Relaxed crystal structures

YNi5Al7 (Imm2), relaxed in r2SCAN:
{"group": "Imm2", "cell": {"a": 4.943, "b": 8.594, "c": 8.43}, "sites": [["Y", "2a", 0, 0, 0], ["Ni", "2b", 0, 0.5, 0.276], ["Ni", "8e", 0.2481, 0.2587, 0.7528], ["Al", "2a", 0, 0, 0.3506], ["Al", "2a", 0, 0, 0.6634], ["Al", "2b", 0, 0.5, 0.7309], ["Al", "4d", 0, 0.2908, 0.4937], ["Al", "4d", 0, 0.346, 0.0203]]}

ErNiAl2 (Cmcm), relaxed in r2SCAN:
{"group": "Cmcm", "cell": {"a": 4.02, "b": 10.051, "c": 6.816}, "sites": [["Er", "4c", 0, 0.0613, 0.25], ["Ni", "4c", 0, 0.7848, 0.25], ["Al", "8f", 0, 0.3428, 0.0546]]}

NdNiAl2 (Cmcm), relaxed in r2SCAN:
{"group": "Cmcm", "cell": {"a": 4.051, "b": 10.918, "c": 6.884}, "sites": [["Nd", "4c", 0, 0.0541, 0.25], ["Ni", "4c", 0, 0.7822, 0.25], ["Al", "8f", 0, 0.3282, 0.0574]]}
